Relaxed crystal structures

TbBi2O4I (P4/mmm), relaxed in r2SCAN+rVV10:
{"group": "P4/mmm", "cell": {"a": 3.909, "c": 9.58}, "sites": [["Tb", "1a", 0, 0, 0], ["Bi", "2h", 0.5, 0.5, 0.2574], ["O", "4i", 0, 0.5, 0.1436], ["I", "1b", 0, 0, 0.5]]}

LiBi3O4I2 (Amm2), relaxed in r2SCAN+rVV10:
{"group": "Amm2", "cell": {"a": 5.577, "b": 5.585, "c": 13.22}, "sites": [["Li", "2a", 0, 0, 0.947], ["Bi", "2b", 0.5, 0, 0.4064], ["Bi", "2b", 0.5, 0, 0.075], ["Bi", "2a", 0, 0, 0.5772], ["O", "8f", 0.2529, 0.2536, -0.0076], ["I", "2a", 0, 0, 0.2376], ["I", "2b", 0.5, 0, 0.7446]]}

YBiO2I2 (P4mm), relaxed in r2SCAN+rVV10:
{"group": "P4mm", "cell": {"a": 3.959, "c": 9.247}, "sites": [["Bi", "1a", 0, 0, 0.1305], ["O", "2c", 0.5, 0, -0.002], ["Y", "1b", 0.5, 0.5, 0.881], ["I", "1b", 0.5, 0.5, 0.3346], ["I", "1a", 0, 0, 0.6801]]}

KBi2O3I (R3m), relaxed in r2SCAN+rVV10:
{"group": "R3m", "cell": {"a": 5.979, "c": 18.308}, "sites": [["O", "9b", 0.4996, 0.5004, 0], ["Bi", "3a", 0, 0, 0.2695], ["Bi", "3a", 0, 0, 0.6027], ["K", "3a", 0, 0, 0.0479], ["I", "3a", 0, 0, 0.8534]]}

CsBi2O3I (R3m), relaxed in r2SCAN+rVV10:
{"group": "R3m", "cell": {"a": 6.013, "c": 19.669}, "sites": [["O", "9b", 0.4999, 0.5001, 0], ["Bi", "3a", 0, 0, 0.2747], ["Bi", "3a", 0, 0, 0.6077], ["Cs", "3a", 0, 0, 0.0648], ["I", "3a", 0, 0, 0.861]]}

Bi2MoO5I2 (Amm2), relaxed in r2SCAN+rVV10:
{"group": "Amm2", "cell": {"a": 5.682, "b": 5.693, "c": 13.721}, "sites": [["Mo", "2a", 0, 0, 0.964], ["O", "2a", 0, 0, 0.841], ["Bi", "2b", 0.5, 0, 0.0912], ["Bi", "2a", 0, 0, 0.5951], ["O", "8f", 0.2257, 0.2255, 0.0087], ["I", "2a", 0, 0, 0.2324], ["I", "2b", 0.5, 0, 0.7179]]}

BiHgO2I (P4mm), relaxed in r2SCAN+rVV10:
{"group": "P4mm", "cell": {"a": 4.017, "c": 7.191}, "sites": [["Bi", "1a", 0, 0, 0.137], ["O", "2c", 0.5, 0, -0.0041], ["Hg", "1b", 0.5, 0.5, 0.8256], ["I", "1b", 0.5, 0.5, 0.4522]]}

SrBiO2I (I4mm), relaxed in r2SCAN+rVV10:
{"group": "I4mm", "cell": {"a": 4.055, "c": 13.7}, "sites": [["Bi", "2a", 0, 0, 0.0704], ["O", "4b", 0, 0.5, 0], ["Sr", "2a", 0, 0, 0.4013], ["I", "2a", 0, 0, 0.7533]]}
